Relaxed structures from a DFT study of the Si vacancy at the 90° Shockley partial in Si (Fd-3m)

They can include metastable forms and reference structures, such as a clean host or a free molecule. Learned potentials proposed many of the starting structures, and made any amorphous part.

The defect in the dipole's cell (Si575), relaxed in r2SCAN:
575
Lattice="18.8433 -18.9121 -0.0004 21.0148 18.9121 -0.0003 0 0 15.3992" pbc="T T T"
Si 23.083 -12.993 0.047
Si 18.668 -12.204 0.047
Si 25.257 -12.156 0.032
Si 11.915 -9.851 0.049
Si 18.638 -9.843 0
Si 14.158 -9.051 0.009
Si 21.737 9.812 0.006
Si 15.193 12.162 0.04
Si 21.007 -16.16 0.119
Si 16.553 -15.353 0.111
Si 16.452 -12.992 0.06
Si 7.45 -6.664 0.086
Si 9.688 -5.796 0.068
Si 9.685 -3.379 0.082
Si 31.785 -2.888 0.131
Si 5.058 -2.758 0.134
Si 35.36 2.744 0.122
Si 8.648 2.895 0.129
Si 30.721 3.382 0.075
Si 4.339 3.565 0.111
Si 30.704 5.798 0.058
Si 32.938 6.662 0.064
Si 26.12 9.059 0.093
Si 28.405 9.851 0.088
Si 21.748 12.167 0.116
Si 17.373 12.986 0.062
Si 23.954 12.98 0.095
Si 17.257 15.338 0.118
Si 23.864 15.341 0.128
Si 37.959 -0.44 0.237
Si 2.478 0.392 0.22
Si 19.451 16.093 0.18
Si 4.736 -0.4 0.278
Si 35.699 0.383 0.279
Si 31.337 -0.61 0.537
Si 9.086 0.615 0.54
Si 29.063 -0.613 1.418
Si 11.358 0.626 1.422
Si 15.737 -0.405 1.678
Si 22.414 -0.383 1.736
Si 17.997 0.377 1.734
Si 24.673 0.422 1.681
Si 26.375 -5.918 1.833
Si 26.435 -3.578 1.793
Si 13.144 -3.478 1.825
Si 19.902 -3.541 1.816
Si 28.651 -2.896 1.778
Si 15.445 -2.749 1.813
Si 22.139 -2.733 1.803
Si 18.271 2.72 1.788
Si 24.959 2.773 1.811
Si 11.776 2.908 1.777
Si 20.505 3.497 1.787
Si 27.263 3.494 1.822
Si 13.991 3.591 1.786
Si 20.607 5.835 1.811
Si 14.05 5.929 1.82
Si 16.256 6.691 1.831
Si 22.804 6.679 1.843
Si 9.689 6.801 1.849
Si 15.288 -9.84 1.937
Si 21.95 -9.844 1.915
Si 28.533 -9.793 1.853
Si 17.523 -9.056 1.92
Si 24.147 -9.035 1.9
Si 30.75 -6.786 1.851
Si 17.56 -6.693 1.874
Si 24.169 -6.691 1.856
Si 13.08 -5.858 1.885
Si 19.794 -5.901 1.86
Si 27.315 5.875 1.886
Si 16.305 9.029 1.882
Si 11.922 9.809 1.85
Si 18.513 9.82 1.862
Si 17.693 -16.149 2.043
Si 19.89 -15.353 2.033
Si 13.085 -13.021 1.992
Si 19.784 -12.996 1.978
Si 15.313 -12.212 1.978
Si 21.983 -12.199 1.965
Si 10.792 -9.027 1.973
Si 10.821 -6.623 1.974
Si 32.932 -5.986 1.965
Si 6.285 -5.911 2.015
Si 32.867 -3.655 2.043
Si 6.228 -3.533 2.045
Si 34.999 -2.77 2.05
Si 8.452 -2.661 2.044
Si 31.955 2.657 2.036
Si 5.439 2.765 2.046
Si 34.179 3.516 2.031
Si 7.567 3.661 2.04
Si 7.51 5.994 1.963
Si 29.577 6.632 1.97
Si 29.579 9.037 1.98
Si 24.876 9.821 2.049
Si 18.485 12.171 1.979
Si 25.059 12.191 2.028
Si 1.404 -0.42 2.138
Si 39.019 0.402 2.139
Si 22.51 9.005 2.075
Si 20.575 15.231 2.114
Si 22.729 16.125 2.065
Si 34.623 -0.422 2.224
Si 5.802 0.416 2.225
Si 20.732 12.807 2.159
Si 8.081 -0.317 2.4
Si 32.342 0.319 2.397
Si 12.375 -0.304 3.416
Si 28.047 0.322 3.413
Si 25.751 -0.383 3.579
Si 14.67 0.406 3.579
Si 19.925 9.03 3.566
Si 29.657 -3.744 3.729
Si 16.552 -3.541 3.744
Si 23.205 -3.526 3.732
Si 18.814 -2.752 3.737
Si 25.426 -2.729 3.709
Si 12.024 -2.646 3.742
Si 19.082 -0.4 3.668
Si 21.337 0.41 3.668
Si 28.39 2.665 3.737
Si 15.004 2.752 3.702
Si 21.603 2.763 3.724
Si 17.229 3.543 3.716
Si 23.851 3.585 3.74
Si 10.776 3.761 3.727
Si 17.335 5.902 3.742
Si 19.559 6.702 3.716
Si 25.233 -9.822 3.829
Si 20.853 -9.048 3.835
Si 27.432 -9.046 3.78
Si 14.195 -6.669 3.814
Si 20.887 -6.689 3.79
Si 27.433 -6.724 3.762
Si 29.654 -6.05 3.763
Si 16.451 -5.904 3.795
Si 23.102 -5.884 3.776
Si 23.929 5.962 3.778
Si 10.785 6.066 3.761
Si 13.007 6.741 3.753
Si 26.194 6.697 3.81
Si 13.03 9.06 3.774
Si 15.237 9.829 3.81
Si 16.452 -12.991 3.909
Si 23.083 -12.992 3.896
Si 18.668 -12.203 3.897
Si 25.257 -12.157 3.882
Si 11.916 -9.85 3.894
Si 18.637 -9.843 3.85
Si 14.159 -9.05 3.857
Si 7.469 -6.652 3.926
Si 9.702 -5.788 3.911
Si 9.695 -3.371 3.928
Si 30.722 3.382 3.923
Si 30.706 5.799 3.904
Si 32.94 6.662 3.91
Si 26.19 9.079 3.874
Si 28.451 9.863 3.895
Si 15.194 12.163 3.88
Si 17.373 12.984 3.897
Si 21.006 -16.156 3.964
Si 16.553 -15.352 3.958
Si 31.785 -2.888 3.979
Si 5.063 -2.76 3.986
Si 35.358 2.75 3.97
Si 8.65 2.9 3.976
Si 4.339 3.567 3.959
Si 23.975 12.985 3.977
Si 17.258 15.338 3.963
Si 23.861 15.35 3.987
Si 19.438 16.136 3.988
Si 4.735 -0.4 4.128
Si 37.954 -0.411 4.067
Si 2.479 0.396 4.062
Si 35.694 0.392 4.123
Si 21.89 11.921 4.167
Si 31.337 -0.61 4.386
Si 9.092 0.622 4.385
Si 29.064 -0.612 5.266
Si 11.364 0.633 5.27
Si 15.748 -0.391 5.529
Si 24.672 0.424 5.527
Si 26.435 -3.578 5.642
Si 28.651 -2.895 5.627
Si 22.415 -0.382 5.585
Si 18.011 0.406 5.584
Si 18.295 2.761 5.64
Si 24.96 2.776 5.65
Si 11.785 2.917 5.625
Si 14.002 3.604 5.634
Si 20.529 3.587 5.643
Si 22.798 6.944 5.612
Si 22.793 9.441 5.623
Si 18.71 9.833 5.584
Si 28.535 -9.794 5.701
Si 24.146 -9.035 5.749
Si 30.753 -6.786 5.698
Si 17.559 -6.692 5.724
Si 24.169 -6.691 5.706
Si 13.083 -5.854 5.735
Si 19.794 -5.9 5.711
Si 26.375 -5.918 5.682
Si 13.149 -3.472 5.675
Si 19.902 -3.541 5.666
Si 15.451 -2.739 5.662
Si 22.139 -2.732 5.653
Si 27.263 3.498 5.667
Si 14.076 5.945 5.667
Si 27.318 5.88 5.725
Si 20.638 5.961 5.66
Si 16.29 6.713 5.675
Si 9.691 6.801 5.698
Si 16.436 9.053 5.663
Si 11.924 9.809 5.693
Si 13.085 -13.018 5.841
Si 19.784 -12.995 5.828
Si 15.313 -12.211 5.828
Si 21.983 -12.198 5.815
Si 15.288 -9.84 5.787
Si 21.948 -9.843 5.765
Si 17.522 -9.056 5.77
Si 10.795 -9.024 5.818
Si 10.824 -6.619 5.824
Si 32.935 -5.986 5.808
Si 7.511 5.994 5.812
Si 29.58 6.635 5.815
Si 29.582 9.04 5.818
Si 25.105 9.911 5.806
Si 18.503 12.181 5.796
Si 17.692 -16.146 5.892
Si 19.89 -15.352 5.881
Si 6.356 -5.857 5.871
Si 32.868 -3.654 5.89
Si 6.259 -3.494 5.897
Si 34.998 -2.766 5.893
Si 8.476 -2.635 5.892
Si 31.955 2.658 5.885
Si 5.439 2.769 5.893
Si 34.177 3.521 5.88
Si 7.569 3.662 5.889
Si 25.16 12.267 5.875
Si 20.687 13.001 5.887
Si 20.556 15.359 5.909
Si 22.742 16.163 5.915
Si 1.413 -0.393 5.989
Si 39.016 0.405 5.985
Si 34.625 -0.418 6.071
Si 5.807 0.422 6.072
Si 8.092 -0.301 6.249
Si 32.343 0.32 6.245
Si 12.377 -0.301 7.265
Si 28.048 0.323 7.26
Si 25.752 -0.381 7.424
Si 14.672 0.41 7.428
Si 19.085 -0.392 7.515
Si 21.339 0.426 7.509
Si 23.843 3.637 7.544
Si 27.432 -9.045 7.626
Si 20.887 -6.69 7.64
Si 27.434 -6.723 7.61
Si 29.655 -6.049 7.61
Si 16.452 -5.902 7.644
Si 23.103 -5.884 7.626
Si 29.657 -3.743 7.577
Si 16.553 -3.538 7.593
Si 23.206 -3.526 7.581
Si 18.815 -2.746 7.585
Si 25.427 -2.728 7.557
Si 12.029 -2.642 7.593
Si 28.39 2.667 7.583
Si 15.004 2.754 7.552
Si 21.606 2.785 7.563
Si 17.226 3.548 7.57
Si 10.78 3.763 7.576
Si 17.339 5.906 7.604
Si 23.919 6.041 7.555
Si 10.792 6.069 7.607
Si 13.015 6.745 7.596
Si 19.551 6.72 7.604
Si 26.202 6.71 7.646
Si 13.068 9.064 7.593
Si 19.611 9.08 7.625
Si 15.29 9.83 7.609
Si 23.085 -12.99 7.745
Si 18.668 -12.203 7.747
Si 25.258 -12.155 7.73
Si 11.916 -9.848 7.743
Si 18.635 -9.843 7.701
Si 25.233 -9.822 7.677
Si 14.159 -9.05 7.707
Si 20.853 -9.049 7.686
Si 14.196 -6.668 7.665
Si 26.232 9.085 7.72
Si 21.806 9.912 7.712
Si 28.48 9.872 7.747
Si 15.198 12.16 7.72
Si 17.374 12.981 7.726
Si 21.007 -16.148 7.817
Si 16.552 -15.351 7.809
Si 16.451 -12.99 7.76
Si 7.49 -6.644 7.786
Si 9.716 -5.781 7.768
Si 9.701 -3.365 7.781
Si 31.785 -2.887 7.826
Si 5.076 -2.736 7.835
Si 35.355 2.757 7.82
Si 8.652 2.905 7.827
Si 30.722 3.384 7.771
Si 4.341 3.57 7.808
Si 30.706 5.801 7.752
Si 32.94 6.664 7.76
Si 21.754 12.257 7.838
Si 23.98 13.018 7.795
Si 17.258 15.339 7.801
Si 23.881 15.374 7.832
Si 19.428 16.159 7.836
Si 37.947 -0.395 7.918
Si 2.484 0.409 7.918
Si 4.743 -0.383 7.979
Si 35.689 0.401 7.973
Si 31.338 -0.608 8.234
Si 9.093 0.627 8.239
Si 29.065 -0.61 9.115
Si 11.364 0.631 9.12
Si 15.745 -0.394 9.378
Si 22.414 -0.374 9.428
Si 18.007 0.398 9.434
Si 24.669 0.444 9.359
Si 28.548 -9.793 9.538
Si 30.754 -6.786 9.543
Si 26.378 -5.917 9.531
Si 26.438 -3.577 9.49
Si 13.15 -3.473 9.526
Si 19.902 -3.538 9.513
Si 28.654 -2.894 9.477
Si 15.45 -2.741 9.512
Si 22.138 -2.727 9.498
Si 18.287 2.748 9.491
Si 24.951 2.805 9.472
Si 11.78 2.913 9.475
Si 27.261 3.502 9.511
Si 13.995 3.599 9.485
Si 20.522 3.56 9.497
Si 14.061 5.938 9.519
Si 20.63 5.92 9.528
Si 16.267 6.707 9.532
Si 22.856 6.729 9.546
Si 9.694 6.803 9.544
Si 11.941 9.81 9.521
Si 15.282 -9.84 9.641
Si 21.951 -9.843 9.614
Si 17.518 -9.056 9.622
Si 24.149 -9.036 9.598
Si 17.559 -6.693 9.574
Si 24.172 -6.691 9.554
Si 13.086 -5.854 9.588
Si 19.793 -5.899 9.559
Si 27.317 5.882 9.57
Si 16.3 9.05 9.569
Si 22.906 9.086 9.627
Si 18.493 9.86 9.557
Si 17.692 -16.144 9.743
Si 19.89 -15.349 9.734
Si 13.082 -13.016 9.693
Si 19.785 -12.993 9.679
Si 15.311 -12.212 9.68
Si 21.984 -12.198 9.664
Si 10.802 -9.024 9.673
Si 10.83 -6.619 9.679
Si 32.936 -5.987 9.652
Si 6.324 -5.878 9.713
Si 32.868 -3.655 9.736
Si 6.25 -3.506 9.746
Si 34.998 -2.767 9.737
Si 8.47 -2.644 9.743
Si 31.952 2.66 9.735
Si 5.44 2.774 9.745
Si 34.174 3.523 9.732
Si 7.57 3.666 9.74
Si 7.513 5.998 9.661
Si 29.581 6.637 9.663
Si 29.593 9.04 9.675
Si 25.13 9.864 9.663
Si 18.45 12.211 9.665
Si 25.112 12.233 9.71
Si 1.412 -0.393 9.837
Si 39.016 0.408 9.839
Si 20.637 13.029 9.751
Si 20.535 15.377 9.768
Si 22.735 16.161 9.761
Si 34.624 -0.417 9.919
Si 5.809 0.428 9.927
Si 8.089 -0.306 10.098
Si 32.342 0.321 10.095
Si 12.373 -0.305 11.115
Si 28.048 0.326 11.109
Si 25.748 -0.368 11.264
Si 14.667 0.405 11.278
Si 29.661 -3.745 11.427
Si 16.551 -3.541 11.444
Si 23.207 -3.525 11.425
Si 18.814 -2.752 11.435
Si 25.425 -2.72 11.399
Si 12.024 -2.647 11.444
Si 19.082 -0.401 11.365
Si 21.338 0.41 11.362
Si 14.997 2.748 11.402
Si 28.385 2.67 11.433
Si 21.605 2.762 11.418
Si 17.219 3.538 11.419
Si 23.863 3.56 11.427
Si 10.774 3.759 11.426
Si 13.001 6.74 11.448
Si 25.242 -9.82 11.524
Si 20.854 -9.049 11.534
Si 27.444 -9.045 11.471
Si 14.195 -6.67 11.518
Si 20.888 -6.689 11.488
Si 27.438 -6.723 11.46
Si 29.661 -6.051 11.461
Si 16.451 -5.905 11.496
Si 23.104 -5.884 11.472
Si 17.323 5.894 11.454
Si 23.962 5.92 11.465
Si 10.782 6.064 11.459
Si 19.535 6.699 11.458
Si 26.214 6.685 11.509
Si 13.006 9.061 11.463
Si 19.572 9.057 11.481
Si 15.199 9.835 11.497
Si 16.452 -12.994 11.611
Si 23.085 -12.989 11.596
Si 18.668 -12.204 11.598
Si 25.26 -12.154 11.58
Si 11.904 -9.85 11.605
Si 18.636 -9.843 11.55
Si 14.151 -9.051 11.564
Si 7.471 -6.653 11.631
Si 9.702 -5.787 11.616
Si 9.695 -3.371 11.631
Si 30.718 3.385 11.622
Si 30.7 5.802 11.605
Si 32.935 6.663 11.614
Si 26.245 9.063 11.584
Si 21.779 9.859 11.558
Si 28.481 9.861 11.607
Si 15.175 12.167 11.58
Si 17.346 13.001 11.595
Si 23.969 13.003 11.641
Si 21.007 -16.151 11.668
Si 16.552 -15.356 11.663
Si 31.79 -2.889 11.678
Si 5.067 -2.746 11.683
Si 35.353 2.754 11.67
Si 8.648 2.899 11.677
Si 4.341 3.57 11.661
Si 21.755 12.215 11.655
Si 17.246 15.352 11.659
Si 23.871 15.361 11.677
Si 19.419 16.164 11.699
Si 4.74 -0.39 11.827
Si 37.945 -0.393 11.774
Si 2.482 0.404 11.769
Si 35.686 0.397 11.825
Si 31.339 -0.61 12.084
Si 9.088 0.62 12.089
Si 29.063 -0.611 12.964
Si 11.358 0.627 12.97
Si 15.74 -0.401 13.228
Si 24.675 0.414 13.224
Si 26.434 -3.57 13.336
Si 28.653 -2.895 13.324
Si 22.14 -2.738 13.348
Si 22.417 -0.39 13.277
Si 18.003 0.388 13.283
Si 18.281 2.736 13.34
Si 11.774 2.909 13.325
Si 20.516 3.541 13.346
Si 13.988 3.593 13.334
Si 28.531 -9.794 13.401
Si 24.152 -9.034 13.446
Si 30.752 -6.786 13.403
Si 17.56 -6.694 13.424
Si 24.171 -6.689 13.403
Si 13.077 -5.859 13.438
Si 19.794 -5.902 13.409
Si 26.377 -5.914 13.378
Si 13.144 -3.477 13.377
Si 19.902 -3.544 13.363
Si 15.446 -2.746 13.362
Si 24.965 2.76 13.35
Si 27.263 3.493 13.372
Si 14.05 5.931 13.369
Si 20.619 5.899 13.378
Si 27.317 5.875 13.437
Si 16.254 6.697 13.382
Si 22.848 6.694 13.396
Si 9.689 6.801 13.397
Si 16.269 9.041 13.416
Si 11.918 9.81 13.396
Si 18.454 9.85 13.393
Si 13.082 -13.021 13.544
Si 19.784 -12.998 13.529
Si 15.311 -12.213 13.529
Si 21.983 -12.199 13.515
Si 15.286 -9.841 13.488
Si 21.953 -9.843 13.463
Si 17.521 -9.057 13.47
Si 10.777 -9.028 13.538
Si 10.816 -6.624 13.53
Si 32.934 -5.985 13.519
Si 7.51 5.994 13.512
Si 29.576 6.632 13.523
Si 22.881 9.049 13.477
Si 25.102 9.845 13.514
Si 18.444 12.201 13.512
Si 17.692 -16.156 13.599
Si 19.889 -15.356 13.585
Si 6.308 -5.89 13.562
Si 32.869 -3.653 13.595
Si 6.24 -3.517 13.595
Si 35 -2.765 13.601
Si 8.461 -2.652 13.593
Si 31.952 2.658 13.585
Si 5.439 2.768 13.596
Si 34.177 3.517 13.584
Si 7.568 3.662 13.591
Si 29.556 9.035 13.553
Si 25.096 12.216 13.56
Si 20.641 12.989 13.592
Si 20.537 15.343 13.615
Si 22.731 16.144 13.611
Si 1.411 -0.407 13.686
Si 39.014 0.391 13.7
Si 34.624 -0.418 13.775
Si 5.804 0.42 13.777
Si 8.084 -0.312 13.949
Si 32.341 0.319 13.947
Si 12.367 -0.31 14.965
Si 28.048 0.32 14.962
Si 25.751 -0.383 15.129
Si 14.662 0.398 15.128
Si 19.08 -0.407 15.214
Si 21.338 0.394 15.208
Si 27.431 -9.043 15.329
Si 20.888 -6.689 15.339
Si 27.431 -6.721 15.31
Si 29.653 -6.049 15.314
Si 16.451 -5.906 15.344
Si 23.104 -5.884 15.325
Si 29.656 -3.743 15.278
Si 16.55 -3.543 15.293
Si 23.206 -3.526 15.28
Si 18.813 -2.757 15.284
Si 12.017 -2.652 15.294
Si 25.427 -2.729 15.258
Si 14.991 2.741 15.25
Si 21.605 2.739 15.261
Si 28.39 2.663 15.288
Si 17.212 3.526 15.267
Si 23.856 3.55 15.283
Si 10.774 3.757 15.277
Si 17.314 5.881 15.299
Si 23.944 5.913 15.32
Si 10.78 6.063 15.31
Si 12.999 6.739 15.301
Si 19.525 6.681 15.304
Si 19.53 9.042 15.296
Si 13.017 9.059 15.325
Si 25.233 -9.821 15.378
Si 20.856 -9.048 15.383
Si 14.195 -6.67 15.364
Si 26.19 6.683 15.37
Si 15.219 9.829 15.364
